Relaxed structures: In0.875Ga0.125As/In0.8125Al0.1875P on In0.75Al0.25As(001)

Each layer is strained to the substrate's lattice, and an alloy is one quasirandom cell.

A superlattice of the two layers (Al5As24Ga3In40P24), relaxed in r2SCAN:
96
Lattice="8.4584 0 0 0 8.4584 0 0 0 35.0577" pbc="T T T"
Ga 4.254 4.247 0.742
In 8.44 4.248 0.741
In 8.437 8.434 0.684
In 4.248 8.437 0.75
As 2.214 4.242 2.167
As 6.248 4.228 2.203
As 2.096 8.452 2.239
As 6.361 0.002 2.274
In 2.129 2.135 3.77
In 6.331 2.134 3.784
In 2.128 6.328 3.763
In 6.331 6.326 3.774
As 8.451 2.123 5.33
As 0.001 6.334 5.3
As 4.228 6.347 5.322
As 4.238 2.112 5.353
In 4.251 4.248 6.879
In 8.437 4.246 6.874
In 4.249 8.44 6.885
In 8.436 8.438 6.88
As 2.122 0.001 8.402
As 2.113 4.229 8.378
As 6.346 4.326 8.468
As 6.332 8.356 8.491
In 2.135 2.129 9.928
In 6.33 2.125 9.925
In 2.13 6.33 9.928
Ga 6.33 6.325 9.932
As 8.362 6.353 11.348
As 0.003 2.099 11.433
As 4.324 6.254 11.415
As 4.234 2.209 11.5
Ga 4.254 4.248 12.896
In 8.447 4.247 12.911
In 4.248 8.442 12.913
In 8.44 8.435 12.959
As 2.223 4.243 14.33
As 6.245 4.229 14.358
As 6.32 0.003 14.497
As 2.138 8.454 14.466
In 2.165 2.16 15.97
In 6.3 2.159 15.977
In 2.164 6.306 15.957
In 6.298 6.302 15.966
As 0.003 6.336 17.435
As 8.452 2.122 17.472
As 4.242 2.226 17.604
As 4.228 6.234 17.57
In 8.437 4.249 18.995
Al 4.246 4.252 19.027
In 4.248 8.44 19.003
In 8.433 8.437 19.01
P 2.213 4.233 20.298
P 2.123 0.001 20.412
P 6.243 4.336 20.389
P 6.326 8.353 20.502
In 6.306 2.149 21.789
In 2.154 2.153 21.789
In 2.15 6.31 21.792
Al 6.308 6.31 21.792
P 8.354 6.33 23.074
P 0.001 2.121 23.16
P 4.334 6.239 23.193
P 4.231 2.217 23.282
Al 4.248 4.245 24.565
In 8.44 4.247 24.559
In 4.246 8.439 24.571
In 8.438 8.436 24.563
P 2.219 4.242 25.874
P 6.239 4.228 25.905
P 6.333 0.002 26.025
P 2.122 8.452 25.992
In 2.154 2.155 27.399
In 6.308 2.153 27.407
In 2.152 6.309 27.391
In 6.305 6.306 27.399
P 8.451 2.122 28.807
P 0 6.335 28.774
P 4.241 2.218 28.922
P 4.227 6.241 28.891
Al 4.244 4.249 30.227
In 8.436 4.246 30.227
In 4.245 8.441 30.239
In 8.433 8.439 30.241
P 2.219 4.232 31.51
P 2.122 0.001 31.643
P 6.233 4.334 31.599
P 6.324 8.354 31.73
In 2.158 2.162 33.007
In 6.303 2.157 33.006
In 2.153 6.301 33.008
Al 6.305 6.301 33.005
P 8.352 6.313 34.281
P 0 2.136 34.371
P 4.334 6.24 34.417
P 4.232 2.217 34.507
